Relaxed crystal structures

Li4NBr (R-3m), relaxed in r2SCAN:
{"group": "R-3m", "cell": {"a": 3.723, "c": 20.628}, "sites": [["Li", "6c", 0, 0, 0.0925], ["Li", "6c", 0, 0, 0.3422], ["N", "3a", 0, 0, 0], ["Br", "3b", 0, 0, 0.5]]}

Li3(N3)Cl2 (C2/m), relaxed in r2SCAN:
{"group": "C2/m", "cell": {"a": 6.012, "b": 3.52, "c": 10.652, "beta": 92.05}, "sites": [["N", "2a", 0, 0, 0], ["N", "4i", 0.9657, 0, 0.1078], ["Li", "4i", 0.6534, 0, 0.219], ["Cl", "4i", 0.3251, 0, 0.3593], ["Li", "2c", 0, 0, 0.5]]}

LiN2 (P63/mmc), relaxed in r2SCAN:
{"group": "P6_3/mmc", "cell": {"a": 2.904, "c": 7.958}, "sites": [["Li", "2a", 0, 0, 0], ["N", "4f", "1/3", "2/3", 0.1771]]}

Li5NCl2 (P-6m2), relaxed in r2SCAN:
{"group": "P-6m2", "cell": {"a": 3.61, "c": 9.905}, "sites": [["N", "1a", 0, 0, 0], ["Li", "2g", 0, 0, 0.194], ["Li", "1c", "1/3", "2/3", 0], ["Li", "1e", "2/3", "1/3", 0], ["Cl", "2h", "1/3", "2/3", 0.3355], ["Li", "1f", "2/3", "1/3", 0.5]]}

Li4BN2Cl (P4/mmm), relaxed in r2SCAN:
{"group": "P4/mmm", "cell": {"a": 3.801, "c": 7.306}, "sites": [["B", "1a", 0, 0, 0], ["N", "2g", 0, 0, 0.1839], ["Li", "4i", 0, 0.5, 0.2674], ["Cl", "1d", 0.5, 0.5, 0.5]]}

Li5NCl2 (P-3m1), relaxed in r2SCAN:
{"group": "P-3m1", "cell": {"a": 3.607, "c": 9.728}, "sites": [["N", "1a", 0, 0, 0], ["Li", "2c", 0, 0, 0.1966], ["Li", "2d", "1/3", "2/3", 0.0223], ["Cl", "2d", "1/3", "2/3", 0.3442], ["Li", "1b", 0, 0, 0.5]]}

Li3MgNCl2 (R3m), relaxed in r2SCAN:
{"group": "R3m", "cell": {"a": 3.533, "c": 28.415}, "sites": [["N", "3a", 0, 0, 0], ["Mg", "3a", 0, 0, 0.3055], ["Cl", "3a", 0, 0, 0.2174], ["Li", "3a", 0, 0, 0.6877], ["Li", "3a", 0, 0, 0.0703], ["Cl", "3a", 0, 0, 0.778], ["Li", "3a", 0, 0, 0.5105]]}

Li4BN2Cl (R-3m), relaxed in r2SCAN:
{"group": "R-3m", "cell": {"a": 3.639, "c": 27.038}, "sites": [["B", "3a", 0, 0, 0], ["N", "6c", 0, 0, 0.0494], ["Li", "6c", 0, 0, 0.1168], ["Li", "6c", 0, 0, 0.3809], ["Cl", "3b", 0, 0, 0.5]]}

KLi2BN2 (I4/mmm), relaxed in r2SCAN:
{"group": "I4/mmm", "cell": {"a": 3.931, "c": 9.155}, "sites": [["B", "2a", 0, 0, 0], ["N", "4e", 0, 0, 0.1464], ["Li", "4d", 0, 0.5, 0.25], ["K", "2b", 0, 0, 0.5]]}

KLi2BN2 (I4/mmm), relaxed in HSE06:
{"group": "I4/mmm", "cell": {"a": 3.912, "c": 9.139}, "sites": [["B", "2a", 0, 0, 0], ["N", "4e", 0, 0, 0.1462], ["Li", "4d", 0, 0.5, 0.25], ["K", "2b", 0, 0, 0.5]]}

CsLi2BN2 (I4/mmm), relaxed in PBEsol:
{"group": "I4/mmm", "cell": {"a": 4.189, "c": 9.106}, "sites": [["B", "2a", 0, 0, 0], ["N", "4e", 0, 0, 0.1484], ["Li", "4d", 0, 0.5, 0.25], ["Cs", "2b", 0, 0, 0.5]]}

NaLi2BN2 (I4mm), relaxed in r2SCAN:
{"group": "I4mm", "cell": {"a": 3.65, "c": 9.521}, "sites": [["B", "2a", 0, 0, 0], ["N", "2a", 0, 0, 0.1403], ["N", "2a", 0, 0, 0.8594], ["Li", "4b", 0, 0.5, 0.2438], ["Na", "2a", 0, 0, 0.4798]]}
